Crystal record: Hf2PdN (P63/mmc)

Hf2PdN was modelled from Ti2PdN (P63/mmc; itself a constructed crystal) by replacing Ti by Hf.

The geometry is from r2SCAN (our DFT code, 500 eV cutoff) under symmetry constraints. Values from PBEsol (our DFT code) follow a separate relaxation.

Computing times, on virtual CPUs of a shared AMD EPYC server
Method | k-points | One run
r2SCAN (our DFT code) | 15×15×3 | 66 s on 1 CPU
PBEsol (our DFT code) | 15×15×3 | 42 s on 1 CPU
MS2 (VASP) | 15×15×3 | not given
mBEEF (VASP) | 15×15×3 | not given
HISS (our DFT code) | 12×12×3 | 29 s on 8 CPUs
HSE06 (our DFT code) | 12×12×3 | 68 s on 8 CPUs
PBEsol+DMFT (w2dynamics) | 16×16×4 | not given
One run is the wall time to compute the 8-atom cell from scratch, at fixed geometry with those k-points, plus any analysis of its bands, orbitals and charges, which differs between methods. DMFT's k-points and times are for primitive cells, which can have fewer atoms, and one run covers its bands and all the iterations of its loop.

The resistivity is only the part that phonons cause in a perfect, ordered crystal, by the Boltzmann equation with harmonic phonons and no thermal expansion. In tests, half of 74 compounds measured 1.1 to 2 times r2SCAN's value, or 1.2 to 2.1 times PBEsol's, in part from their defects. A quarter measured more, carbides often several times as much, and a few about a third less than was computed. Spin-orbit coupling is left out, and can matter with Hf: in tests with Ta, W, Re, Ir and Pt, leaving it out put the resistivity 4 to 36% low. With a mean free path under about 3 nm a real metal's resistivity begins to saturate. That is left out, and may be why PBEsol puts titanium's and vanadium's about 25% high. Vanadium's is 60% high in r2SCAN, which makes its coupling too strong. The mean over directions is the inverse of the mean conductivity, and is near a polycrystal's value.

The crystal is hexagonal (P63/mmc). Its primitive cell in JSON:
{"lattice_angstrom": [[3.1839, 0.0, 0.0], [-1.5919, 2.7573, 0.0], [0.0, 0.0, 13.8408]], "species": ["N", "N", "Hf", "Hf", "Hf", "Hf", "Pd", "Pd"], "fractional": [[0.0, 0.0, 0.0], [0.0, 0.0, 0.5], [0.3333, 0.6667, 0.5933], [0.6667, 0.3333, 0.4067], [0.6667, 0.3333, 0.0933], [0.3333, 0.6667, 0.9067], [0.3333, 0.6667, 0.25], [0.6667, 0.3333, 0.75]]}

At 0 K, r2SCAN finds no imaginary vibration in a supercell of 400 atoms.

Property | Method and value
Formation energy (eV/atom) | r2SCAN gives −1.180, PBEsol gives −1.179
Volume per atom (Å³) | r2SCAN gives 15.19, PBEsol gives 14.88
Resistivity from phonons at 300 K (mean over directions), in μΩ cm | r2SCAN gives 50.3, PBEsol gives 39.3
Bulk modulus (GPa) | PBEsol gives 192

It has no band gap in r2SCAN. It has none in HISS or HSE06 either. Dynamical mean-field theory (PBEsol+DMFT in w2dynamics; U = 5.2 eV and J = 0.7 eV on Pd d; a static U of 6 eV on N p) describes the paramagnet at 600 K. Such results depend on U and J, and some true Mott insulators stay metals. The paramagnet is a Fermi liquid. It has a mass enhancement of 1.0 and no large unscreened d moment.